Relaxed surfaces of PdAsSe (P213)

Miller indices refer to the conventional cell with roughly a = 6.1 Å. A slab's termination, or an adsorbate's site, needn't be the most stable one. Unless it was free, the lattice is the bulk crystal's, which may come from another functional.

A (110) slab with C added as an adsorbate (8 As, 1 C, 8 Pd and 8 Se atoms), relaxed in r2SCAN with the first 12 atoms held:
25
Lattice="6.142 0 0 0 8.6861 0 0 0 22.7546" pbc="T T F"
Se 2.37 2.247 5.869
Se 0.826 7.47 6.86
Pd 4.625 2.123 6.989
As 2.319 5.615 7.019
Pd 4.561 6.604 7.221
As 0.903 2.23 7.688
As 3.781 0.082 7.985
Pd 1.503 0.123 9.001
Pd 1.521 4.352 9.038
Se 3.89 3.368 9.054
As 5.315 5.29 9.105
Se 5.239 0.019 9.961
Se 2.201 6.514 10.295
As 2.209 1.157 11.153
Pd 4.465 2.247 11.247
Se 0.791 3.074 11.188
Pd 4.654 6.446 11.235
As 0.804 6.411 12.271
As 3.917 4.393 12.472
Pd 1.33 8.607 13.145
Pd 1.57 4.327 13.227
Se 4.07 7.677 13.444
C 5.507 0.25 13.496
As 4.404 1.767 13.757
Se 5.473 3.987 14.375

A (110) slab with C added as an adsorbate (8 As, 1 C, 8 Pd and 8 Se atoms), relaxed in r2SCAN with the first 12 atoms held:
25
Lattice="6.142 0 0 0 8.6861 0 0 0 22.7546" pbc="T T F"
Se 2.37 2.247 5.869
Se 0.826 7.47 6.86
Pd 4.625 2.123 6.989
As 2.319 5.615 7.019
Pd 4.561 6.604 7.221
As 0.903 2.23 7.688
As 3.781 0.082 7.985
Pd 1.503 0.123 9.001
Pd 1.521 4.352 9.038
Se 3.89 3.368 9.054
As 5.315 5.29 9.105
Se 5.239 0.019 9.961
Se 2.185 6.499 10.323
As 2.261 1.204 11.133
Pd 4.58 2.174 11.162
Se 0.833 3.119 11.166
Pd 4.627 6.401 11.299
As 0.78 6.399 12.311
As 4.002 4.252 12.476
As 5.439 0.872 13.133
Pd 1.559 8.592 13.088
Pd 1.634 4.299 13.199
Se 3.884 7.713 13.536
Se 5.607 3.75 14.487
C 5.688 1.97 14.622

A (110) slab (8 As, 8 Pd and 8 Se atoms), relaxed in r2SCAN with the first 12 atoms held:
24
Lattice="6.142 0 0 0 8.6861 0 0 0 22.7546" pbc="T T F"
Se 2.37 2.247 5.869
Se 0.826 7.47 6.86
Pd 4.625 2.123 6.989
As 2.319 5.615 7.019
Pd 4.561 6.604 7.221
As 0.903 2.23 7.688
As 3.781 0.082 7.985
Pd 1.503 0.123 9.001
Pd 1.521 4.352 9.038
Se 3.89 3.368 9.054
As 5.315 5.29 9.105
Se 5.239 0.019 9.961
Se 2.167 6.497 10.293
As 2.243 1.227 11.149
Pd 4.593 2.164 11.22
Se 0.818 3.148 11.201
Pd 4.575 6.395 11.251
As 0.711 6.438 12.267
As 3.974 4.287 12.564
Pd 1.485 8.603 13.035
As 5.384 0.905 13.244
Pd 1.553 4.395 13.26
Se 3.898 7.731 13.392
Se 5.441 4.267 14.383
